Relaxed surfaces of Cu2HgSiTe2Se2 (C2)

Miller indices refer to the conventional cell with roughly a = 12.8 Å, b = 6.0 Å, c = 6.0 Å, beta = 116.8°. A slab's termination, or an adsorbate's site, needn't be the most stable one. Unless it was free, the lattice is the bulk crystal's, which may come from another functional.

A (210) slab (24 Cu, 12 Hg, 24 Se, 12 Si and 24 Te atoms), relaxed in r2SCAN+rVV10 with the first 36 atoms held:
96
Lattice="5.9093 0 0 0.4391 32.7839 0 0 0 26.54" pbc="T T F"
Si 2.955 0.119 11.097
Si 3.174 16.511 11.097
Te 1.834 14.363 11.223
Te 2.054 30.755 11.223
Se 4.697 12.347 12.914
Se 4.916 28.739 12.914
Hg 5.909 2.153 13.037
Te 4.295 4.436 13.039
Cu 0.217 6.22 13.008
Cu 5.912 14.417 13.007
Se 4.497 16.371 12.992
Hg 6.129 18.545 13.037
Te 4.514 20.828 13.039
Cu 0.437 22.612 13.008
Cu 6.131 30.809 13.007
Se 4.716 32.763 12.992
Si 6.019 10.461 13.144
Si 6.239 26.853 13.144
Te 4.679 8.314 13.27
Te 4.898 24.705 13.27
Se 1.632 6.298 14.961
Se 1.432 10.322 15.038
Se 1.852 22.69 14.961
Se 1.652 26.714 15.038
Cu 3.062 0.171 15.055
Cu 2.847 8.368 15.054
Hg 3.064 12.496 15.083
Te 1.45 14.778 15.086
Cu 3.282 16.563 15.055
Cu 3.067 24.76 15.054
Hg 3.284 28.888 15.083
Te 1.67 31.17 15.086
Si 2.955 4.412 15.19
Si 3.174 20.804 15.19
Te 1.614 2.264 15.317
Te 1.834 18.656 15.317
Te 1.291 11.933 7.576
Se 3.823 11.978 8.553
Se 4.494 28.366 8.649
Se 4.788 8.157 8.781
Se 4.926 24.352 8.787
Te 4.226 0.182 8.939
Te 4.562 4.214 8.87
Hg 5.976 14.074 8.909
Te 4.456 16.437 8.899
Te 4.803 20.464 8.872
Cu 5.72 10.414 9.021
Hg 5.786 30.415 9.44
Cu 5.564 26.508 9.483
Si 5.669 6.273 9.588
Cu 5.903 18.335 9.642
Si 5.868 22.519 9.635
Cu 5.651 2.097 9.706
Cu 3.459 12.324 10.847
Cu 3.649 28.714 10.826
Cu 2.952 4.135 10.89
Se 1.937 18.465 10.906
Cu 3.172 20.518 10.869
Se 1.71 2.084 10.95
Se 1.52 6.116 10.971
Hg 3.136 8.429 10.966
Te 1.433 10.597 11.042
Se 1.746 22.483 10.984
Hg 3.347 24.86 10.97
Te 1.638 26.992 10.978
Se 4.541 0.326 16.992
Se 4.375 4.485 16.979
Se 4.771 16.613 17.013
Se 4.404 20.555 17.124
Te 4.581 25.127 17.124
Te 4.434 8.534 17.174
Cu 0.393 10.398 17.231
Hg 6.12 22.54 17.175
Cu 5.806 2.493 17.252
Si 6.04 14.667 17.261
Cu 6.127 18.661 17.345
Cu 0.706 26.854 17.316
Si 6.263 31.17 17.262
Te 4.705 12.48 17.359
Te 4.972 28.962 17.361
Hg 1.544 6.426 18.028
Si 2.168 8.917 18.004
Cu 2.515 3.986 18.219
Si 2.465 25.352 18.386
Hg 2.469 0.78 18.615
Cu 2.496 12.555 18.572
Cu 2.581 21.014 18.587
Cu 2.793 29.17 18.571
Hg 2.699 17.005 18.655
Se 1.405 14.579 19.124
Se 1.64 31.149 19.125
Se 1.52 10.56 19.378
Se 1.801 27.211 19.421
Te 1.683 23.217 19.451
Te 0.922 2.8 19.604
Te 1.32 19.11 19.604

A (210) slab (18 Cu, 9 Hg, 18 Se, 9 Si and 18 Te atoms), relaxed in r2SCAN+rVV10 with the first 24 atoms held:
72
Lattice="5.9093 0 0 0.2195 16.392 0 0 0 30.9891" pbc="T T F"
Se 4.477 0.249 13.27
Se 4.277 4.273 13.347
Cu 5.692 2.319 13.363
Hg 5.909 6.446 13.392
Te 4.295 8.729 13.395
Cu 0.217 10.514 13.364
Si 6.019 14.755 13.5
Te 4.679 12.607 13.626
Se 1.632 10.591 15.317
Hg 2.845 0.397 15.439
Te 1.23 2.68 15.442
Cu 3.062 4.465 15.411
Cu 2.847 12.661 15.41
Se 1.432 14.616 15.394
Si 2.955 8.706 15.546
Te 1.614 6.558 15.672
Se 4.477 4.542 17.363
Se 4.277 8.566 17.441
Cu 5.692 6.612 17.456
Hg 5.909 10.74 17.486
Te 4.295 13.023 17.488
Cu 0.217 14.807 17.457
Si 5.8 2.657 17.593
Te 4.459 0.509 17.719
Se 1.19 5.913 6.921
Se 1.612 1.927 7.149
Te 1.374 10.494 7.201
Te 1.729 14.45 7.19
Hg 2.498 7.936 7.728
Cu 2.265 4.083 7.796
Si 2.574 0.101 7.98
Cu 2.837 12.353 8.004
Cu 0.372 6.242 9.112
Cu 6.038 14.461 9.21
Se 4.386 0.038 9.296
Te 4.249 4.55 9.281
Si 5.991 10.471 9.342
Se 4.762 12.433 9.287
Hg 0.045 2.421 9.359
Te 4.684 8.298 9.471
Se 1.598 6.289 11.222
Cu 3.08 0.162 11.308
Cu 2.873 8.341 11.285
Se 1.396 10.268 11.274
Hg 3.014 12.393 11.372
Te 1.487 14.759 11.367
Si 2.952 4.432 11.457
Te 1.646 2.258 11.622
Se 1.623 14.895 19.434
Cu 2.685 0.546 19.546
Se 1.238 2.508 19.5
Te 1.262 6.964 19.511
Cu 3.068 8.791 19.531
Hg 2.899 4.705 19.575
Si 2.928 12.985 19.609
Te 1.558 10.864 19.782
Se 4.581 8.844 21.438
Te 4.168 0.91 21.61
Se 4.138 12.761 21.571
Hg 5.903 14.703 21.643
Si 5.873 6.919 21.698
Cu 0.308 2.633 21.775
Te 4.572 4.72 21.821
Cu 5.868 10.94 21.818
Si 2.036 1.14 22.842
Cu 2.385 4.917 23.012
Cu 2.327 13.226 23.044
Hg 2.555 9.306 23.091
Se 1.231 6.892 23.559
Se 1.383 2.988 23.898
Te 1.451 15.417 23.923
Te 1.087 11.317 24.073
